Relaxed structures: R-3 CaSnO3(0001) on P-3m1 SnS2(0001)

3 cells of CaSnO3(0001) on 7 of SnS2(0001), with [1-100] along [5-4-10]; the film is strained by +1.7% and +1.7% in the plane and −1.4% along its normal. The learned potential PET-MAD placed the film on the substrate, for up to three pairs of terminations. DFT then relaxed up to 6 Å on each side of the interface, with the rest of the substrate held and the rest of the film rigid, and the same atoms of each slab alone.

The interface (24 Ca, 72 O, 56 S and 52 Sn atoms), relaxed in r2SCAN+rVV10:
204
Lattice="-1.832 9.5192 0 -7.3279 -6.3461 0 0 0 56" pbc="T T F"
S -7.326 -2.113 6.984
S -3.662 -2.113 6.984
S -5.494 1.06 6.984
S -1.83 1.06 6.984
S -7.326 4.234 6.984
S -3.662 4.234 6.984
S -1.83 7.407 6.984
Sn -7.326 -6.343 8.449
Sn -5.494 -3.17 8.449
Sn -7.326 0.003 8.449
Sn -3.662 0.003 8.449
Sn -5.494 3.176 8.449
Sn -1.83 3.176 8.449
Sn -3.662 6.349 8.449
S -7.328 -4.228 9.912
S -5.496 -1.055 9.912
S -1.832 -1.055 9.912
S -7.328 2.118 9.912
S -3.664 2.118 9.912
S -5.496 5.292 9.912
S -1.832 5.292 9.912
S -7.328 -2.115 12.909
S -3.664 -2.115 12.909
S -5.496 1.058 12.909
S -1.832 1.058 12.909
S -7.328 4.231 12.909
S -3.664 4.231 12.909
S -1.832 7.404 12.909
Sn -5.496 -3.173 14.373
Sn -7.328 0 14.373
Sn -3.664 0 14.373
Sn 0 0 14.373
Sn -5.496 3.173 14.373
Sn -1.832 3.173 14.373
Sn -3.664 6.346 14.373
S -7.328 -4.231 15.837
S -5.496 -1.058 15.837
S -1.832 -1.058 15.837
S -7.328 2.115 15.837
S -3.664 2.115 15.837
S -5.496 5.289 15.837
S -1.832 5.289 15.837
S -7.328 -2.115 18.837
S -3.664 -2.115 18.837
S -5.496 1.058 18.837
S -1.832 1.058 18.837
S -7.328 4.231 18.837
S -3.664 4.231 18.837
S -1.832 7.404 18.837
Sn -5.496 -3.173 20.301
Sn -7.328 0 20.301
Sn -3.664 0 20.301
Sn 0 0 20.301
Sn -5.496 3.173 20.301
Sn -1.832 3.173 20.301
Sn -3.664 6.346 20.301
S -7.328 -4.231 21.765
S -5.496 -1.058 21.765
S -1.832 -1.058 21.765
S -7.328 2.115 21.765
S -3.664 2.115 21.765
S -5.496 5.289 21.765
S -1.832 5.289 21.765
S -7.324 -2.132 24.788
S -3.674 -2.095 24.8
S -5.483 1.048 24.801
S -1.852 1.042 24.809
S -7.332 4.229 24.834
S -3.684 4.23 24.774
S -1.824 7.415 24.779
Sn -7.332 -0.015 26.248
Sn -1.853 3.186 26.244
Sn -3.656 6.351 26.233
Sn -5.486 -3.15 26.265
Sn -3.672 0.002 26.312
Sn -0.027 -0.009 26.259
Sn -5.483 3.154 26.258
S -7.343 -4.231 27.705
S -7.321 2.104 27.716
S -5.492 5.303 27.716
S -1.84 5.29 27.726
S -1.834 -1.081 27.754
S -5.515 -1.045 27.763
S -3.658 2.133 27.756
Ca -4.612 6.387 30.439
Ca -6.464 1.095 30.451
Ca -0.952 2.176 30.523
O -6.187 -3.827 31.07
O -4.126 -1.515 31.069
O -7.183 -0.888 31.056
O -1.686 0.183 31.067
O -4.393 1.457 31.08
O -7.791 2.72 31.09
O -2.329 3.798 31.051
O -5.347 4.422 31.087
O -2.536 6.758 31.058
Sn -5.836 -2.07 32.065
Sn -4.014 3.219 32.071
Sn -2.178 8.509 32.069
Sn -3.4 0.044 32.282
Sn -7.059 4.279 32.297
Sn -1.571 5.335 32.275
O -6.961 -5.82 33.344
O -7.534 -2.221 33.325
O -2.031 -1.153 33.343
O -5.125 -0.539 33.339
O -8.542 0.769 33.34
O -3.033 1.831 33.333
O -3.284 4.748 33.344
O -4.882 -3.455 33.356
O -5.691 3.082 33.358
Ca -6.454 1.105 34.271
Ca -0.957 2.164 34.283
Ca -4.62 6.39 34.27
Ca -5.84 -2.07 35.177
Ca -4.011 3.221 35.18
Ca -2.18 8.508 35.178
O -6.632 -4.037 36.078
O -3.741 -1.767 36.074
O -7.152 -0.402 36.078
O -1.656 0.656 36.078
O -4.8 1.251 36.078
O -7.405 2.464 36.074
O -1.909 3.521 36.074
O -5.32 4.887 36.078
O -2.968 6.54 36.078
Sn -3.4 0.047 37.02
Sn -7.064 4.277 37.02
Sn -1.568 5.335 37.02
Sn -6.453 1.104 37.426
Sn -0.957 2.162 37.426
Sn -4.621 6.393 37.426
O -6.886 -5.386 38.37
O -4.529 -3.737 38.37
O -7.944 -2.372 38.37
O -2.448 -1.315 38.37
O -5.054 -0.098 38.37
O -8.193 0.494 38.37
O -2.697 1.551 38.37
O -6.112 2.916 38.37
O -3.222 5.19 38.37
Ca -5.843 -2.069 39.276
Ca -4.011 3.219 39.276
Ca -2.179 8.507 39.276
Ca -3.4 0.046 40.181
Ca -7.064 4.277 40.181
Ca -1.568 5.335 40.181
O -6.542 -3.575 41.091
O -4.189 -1.922 41.09
O -6.795 -0.709 41.087
O -1.299 0.348 41.087
O -4.71 1.713 41.091
O -7.853 2.309 41.09
O -2.357 3.366 41.09
O -4.963 4.579 41.087
O -2.878 7.002 41.091
Sn -6.454 1.104 42.032
Sn -0.958 2.162 42.032
Sn -4.622 6.393 42.032
Sn -5.843 -2.069 42.438
Sn -4.011 3.22 42.438
Sn -2.179 8.508 42.438
O -7.333 -5.545 43.382
O -4.443 -3.271 43.382
O -7.582 -2.68 43.383
O -2.087 -1.622 43.383
O -5.501 -0.257 43.382
O -8.107 0.96 43.382
O -2.612 2.017 43.382
O -5.75 2.609 43.383
O -3.669 5.032 43.382
Ca -3.4 0.046 44.288
Ca -7.064 4.277 44.288
Ca -1.568 5.334 44.288
Ca -6.452 1.102 45.184
Ca -0.956 2.16 45.184
Ca -4.62 6.391 45.184
O -6.199 -3.857 46.111
O -4.11 -1.487 46.114
O -7.21 -0.866 46.113
O -1.714 0.192 46.113
O -4.367 1.431 46.111
O -7.774 2.743 46.114
O -2.278 3.801 46.114
O -5.378 4.422 46.113
O -2.535 6.72 46.111
Sn -5.84 -2.069 47.166
Sn -4.008 3.219 47.166
Sn -2.176 8.508 47.166
Sn -3.399 0.046 47.391
Sn -7.063 4.277 47.391
Sn -1.567 5.334 47.391
O -6.935 -5.803 48.387
O -4.866 -3.485 48.389
O -7.554 -2.209 48.386
O -2.058 -1.152 48.386
O -5.103 -0.514 48.387
O -8.53 0.746 48.389
O -3.034 1.804 48.389
O -5.722 3.079 48.386
O -3.271 4.774 48.387
Ca -6.452 1.103 48.984
Ca -0.956 2.161 48.984
Ca -4.619 6.392 48.984

The strained slab of R-3 CaSnO3(0001) alone (24 Ca, 72 O and 24 Sn atoms), relaxed in r2SCAN+rVV10:
120
Lattice="-1.832 9.5192 0 -7.3279 -6.3461 0 0 0 32" pbc="T T F"
Ca -6.453 1.105 6.795
Ca -0.957 2.163 6.795
Ca -4.621 6.394 6.795
O -6.199 -3.823 7.33
O -4.145 -1.499 7.331
O -7.185 -0.882 7.331
O -1.689 0.176 7.331
O -4.367 1.466 7.331
O -7.809 2.732 7.331
O -2.313 3.79 7.331
O -5.353 4.407 7.331
O -2.535 6.754 7.33
Sn -5.843 -2.068 8.334
Sn -4.011 3.221 8.334
Sn -2.179 8.509 8.334
Sn -3.4 0.047 8.55
Sn -7.064 4.278 8.55
Sn -1.568 5.336 8.55
O -6.963 -5.818 9.604
O -4.867 -3.455 9.605
O -7.532 -2.22 9.604
O -2.036 -1.163 9.604
O -5.131 -0.53 9.604
O -8.531 0.776 9.605
O -3.035 1.834 9.604
O -5.7 3.068 9.604
O -3.298 4.759 9.604
Ca -6.454 1.105 10.553
Ca -0.958 2.162 10.553
Ca -4.622 6.393 10.553
Ca -5.843 -2.068 11.442
Ca -4.011 3.22 11.442
Ca -2.179 8.509 11.442
O -6.633 -4.037 12.348
O -3.742 -1.767 12.345
O -7.153 -0.401 12.348
O -1.657 0.656 12.348
O -4.801 1.252 12.348
O -7.406 2.464 12.345
O -1.91 3.522 12.345
O -5.321 4.887 12.348
O -2.969 6.54 12.348
Sn -3.401 0.047 13.29
Sn -7.065 4.278 13.29
Sn -1.569 5.336 13.29
Sn -6.454 1.105 13.696
Sn -0.958 2.162 13.696
Sn -4.622 6.393 13.696
O -6.887 -5.386 14.64
O -4.53 -3.737 14.64
O -7.945 -2.372 14.64
O -2.449 -1.314 14.64
O -5.055 -0.098 14.64
O -8.194 0.494 14.64
O -2.698 1.552 14.64
O -6.113 2.917 14.64
O -3.223 5.191 14.64
Ca -5.844 -2.069 15.546
Ca -4.012 3.219 15.546
Ca -2.18 8.508 15.546
Ca -3.401 0.047 16.452
Ca -7.065 4.278 16.452
Ca -1.569 5.335 16.452
O -6.543 -3.575 17.361
O -4.19 -1.922 17.36
O -6.796 -0.709 17.357
O -1.3 0.349 17.357
O -4.711 1.714 17.361
O -7.854 2.309 17.36
O -2.358 3.367 17.36
O -4.964 4.58 17.357
O -2.879 7.002 17.361
Sn -6.455 1.105 18.302
Sn -0.959 2.162 18.302
Sn -4.623 6.393 18.302
Sn -5.844 -2.068 18.709
Sn -4.012 3.22 18.709
Sn -2.18 8.508 18.709
O -7.334 -5.545 19.652
O -4.444 -3.271 19.653
O -7.583 -2.679 19.653
O -2.088 -1.621 19.653
O -5.502 -0.256 19.652
O -8.108 0.96 19.653
O -2.613 2.018 19.653
O -5.752 2.609 19.653
O -3.67 5.032 19.652
Ca -3.401 0.046 20.558
Ca -7.065 4.277 20.558
Ca -1.569 5.335 20.558
Ca -6.453 1.103 21.454
Ca -0.957 2.16 21.454
Ca -4.621 6.391 21.454
O -6.2 -3.857 22.382
O -4.111 -1.487 22.384
O -7.211 -0.866 22.383
O -1.715 0.192 22.383
O -4.368 1.432 22.382
O -7.775 2.744 22.384
O -2.279 3.802 22.384
O -5.379 4.423 22.383
O -2.536 6.72 22.382
Sn -5.841 -2.069 23.437
Sn -4.009 3.22 23.437
Sn -2.177 8.508 23.437
Sn -3.4 0.047 23.661
Sn -7.064 4.277 23.661
Sn -1.568 5.335 23.661
O -6.936 -5.802 24.657
O -4.867 -3.484 24.66
O -7.555 -2.209 24.656
O -2.059 -1.151 24.656
O -5.104 -0.514 24.657
O -8.531 0.746 24.66
O -3.035 1.804 24.66
O -5.723 3.08 24.656
O -3.272 4.775 24.657
Ca -6.452 1.104 25.254
Ca -0.957 2.162 25.254
Ca -4.62 6.392 25.254
